Relaxed structures: AgIn2AsS2

In AgIn2AsS2, every Ag atom was replaced by Li or Au. Each began in the structure of AgIn2AsS2, and the atoms and the lattice relaxed within its symmetry.

AgIn2AsS2 (I-4m2), relaxed in PBEsol (VASP):
{"group": "I-4m2", "cell": {"a": 4.157, "c": 17.561}, "sites": [["Ag", "2a", 0, 0, 0], ["As", "2c", 0, 0.5, 0.25], ["In", "4e", 0, 0, 0.3389], ["S", "4f", 0, 0.5, 0.5801]]}

AgIn2AsS2 (I-4m2), relaxed in LDA (GPAW):
{"group": "I-4m2", "cell": {"a": 4.113, "c": 17.327}, "sites": [["Ag", "2a", 0, 0, 0], ["As", "2c", 0, 0.5, 0.25], ["In", "4e", 0, 0, 0.339], ["S", "4f", 0, 0.5, 0.5795]]}

AgIn2AsS2 (I-4m2), relaxed in MS2 (GPAW):
{"group": "I-4m2", "cell": {"a": 4.162, "c": 17.861}, "sites": [["Ag", "2a", 0, 0, 0], ["As", "2c", 0, 0.5, 0.25], ["In", "4e", 0, 0, 0.3372], ["S", "4f", 0, 0.5, 0.5835]]}

AgIn2AsS2 (I-4m2), relaxed in mBEEF (VASP):
{"group": "I-4m2", "cell": {"a": 4.178, "c": 18.083}, "sites": [["Ag", "2a", 0, 0, 0], ["As", "2c", 0, 0.5, 0.25], ["In", "4e", 0, 0, 0.3364], ["S", "4f", 0, 0.5, 0.5851]]}

AgIn2AsS2 (I-4m2), relaxed in optB88-vdW (SIESTA):
{"group": "I-4m2", "cell": {"a": 4.247, "c": 18.018}, "sites": [["Ag", "2a", 0, 0, 0], ["As", "2c", 0, 0.5, 0.25], ["In", "4e", 0, 0, 0.3381], ["S", "4f", 0, 0.5, 0.5813]]}

LiIn2AsS2 (I-4m2), relaxed in PBEsol (VASP):
{"group": "I-4m2", "cell": {"a": 4.13, "c": 17.023}, "sites": [["As", "2c", 0, 0.5, 0.25], ["In", "4e", 0, 0, 0.3422], ["Li", "2a", 0, 0, 0], ["S", "4f", 0, 0.5, 0.5742]]}

LiIn2AsS2 (I-4m2), relaxed in LDA (GPAW):
{"group": "I-4m2", "cell": {"a": 4.09, "c": 16.738}, "sites": [["As", "2c", 0, 0.5, 0.25], ["In", "4e", 0, 0, 0.3426], ["Li", "2a", 0, 0, 0], ["S", "4f", 0, 0.5, 0.5733]]}

LiIn2AsS2 (I-4m2), relaxed in mBEEF (VASP):
{"group": "I-4m2", "cell": {"a": 4.139, "c": 17.271}, "sites": [["As", "2c", 0, 0.5, 0.25], ["In", "4e", 0, 0, 0.3416], ["Li", "2a", 0, 0, 0], ["S", "4f", 0, 0.5, 0.5758]]}

LiIn2AsS2 (I-4m2), relaxed in optB88-vdW (SIESTA):
{"group": "I-4m2", "cell": {"a": 4.215, "c": 17.203}, "sites": [["As", "2c", 0, 0.5, 0.25], ["In", "4e", 0, 0, 0.3428], ["Li", "2a", 0, 0, 0], ["S", "4f", 0, 0.5, 0.5723]]}

AuIn2AsS2 (I-4m2), unstable to distortion according to a learned potential, relaxed in PBEsol (VASP):
{"group": "I-4m2", "cell": {"a": 4.177, "c": 17.267}, "sites": [["As", "2c", 0, 0.5, 0.25], ["Au", "2a", 0, 0, 0], ["In", "4e", 0, 0, 0.3401], ["S", "4f", 0, 0.5, 0.5772]]}

AuIn2AsS2 (I-4m2), unstable to distortion according to a learned potential, relaxed in LDA (GPAW):
{"group": "I-4m2", "cell": {"a": 4.133, "c": 17.147}, "sites": [["As", "2c", 0, 0.5, 0.25], ["Au", "2a", 0, 0, 0], ["In", "4e", 0, 0, 0.3395], ["S", "4f", 0, 0.5, 0.5781]]}

AuIn2AsS2 (I-4m2), unstable to distortion according to a learned potential, relaxed in MS2 (GPAW):
{"group": "I-4m2", "cell": {"a": 4.188, "c": 17.48}, "sites": [["As", "2c", 0, 0.5, 0.25], ["Au", "2a", 0, 0, 0], ["In", "4e", 0, 0, 0.3386], ["S", "4f", 0, 0.5, 0.5805]]}

AuIn2AsS2 (I-4m2), unstable to distortion according to a learned potential, relaxed in mBEEF (VASP):
{"group": "I-4m2", "cell": {"a": 4.193, "c": 17.491}, "sites": [["As", "2c", 0, 0.5, 0.25], ["Au", "2a", 0, 0, 0], ["In", "4e", 0, 0, 0.339], ["S", "4f", 0, 0.5, 0.5792]]}

AuIn2AsS2 (I-4m2), unstable to distortion according to a learned potential, relaxed in optB88-vdW (SIESTA):
{"group": "I-4m2", "cell": {"a": 4.272, "c": 17.733}, "sites": [["As", "2c", 0, 0.5, 0.25], ["Au", "2a", 0, 0, 0], ["In", "4e", 0, 0, 0.339], ["S", "4f", 0, 0.5, 0.579]]}

AuIn2AsS2 (I-4m2), held on the lattice of AgIn2AsS2, relaxed in r2SCAN (VASP):
{"group": "I-4m2", "cell": {"a": 4.172, "c": 17.846}, "sites": [["As", "2c", 0, 0.5, 0.25], ["Au", "2a", 0, 0, 0], ["In", "4e", 0, 0, 0.3388], ["S", "4f", 0, 0.5, 0.5801]]}

AuIn2AsS2 (I-4m2), held on the lattice of AgIn2AsS2, relaxed in PBEsol (VASP):
{"group": "I-4m2", "cell": {"a": 4.157, "c": 17.561}, "sites": [["As", "2c", 0, 0.5, 0.25], ["Au", "2a", 0, 0, 0], ["In", "4e", 0, 0, 0.3398], ["S", "4f", 0, 0.5, 0.5776]]}

AuIn2AsS2 (I-4m2), held on the lattice of AgIn2AsS2, relaxed in LDA (GPAW):
{"group": "I-4m2", "cell": {"a": 4.113, "c": 17.327}, "sites": [["As", "2c", 0, 0.5, 0.25], ["Au", "2a", 0, 0, 0], ["In", "4e", 0, 0, 0.3393], ["S", "4f", 0, 0.5, 0.5783]]}

AuIn2AsS2 (I-4m2), held on the lattice of AgIn2AsS2, relaxed in mBEEF (VASP):
{"group": "I-4m2", "cell": {"a": 4.178, "c": 18.088}, "sites": [["As", "2c", 0, 0.5, 0.25], ["Au", "2a", 0, 0, 0], ["In", "4e", 0, 0, 0.3392], ["S", "4f", 0, 0.5, 0.5798]]}

AuIn2AsS2 (I-4m2), held on the lattice of AgIn2AsS2, relaxed in optB88-vdW (SIESTA):
{"group": "I-4m2", "cell": {"a": 4.247, "c": 18.014}, "sites": [["As", "2c", 0, 0.5, 0.25], ["Au", "2a", 0, 0, 0], ["In", "4e", 0, 0, 0.3387], ["S", "4f", 0, 0.5, 0.5795]]}
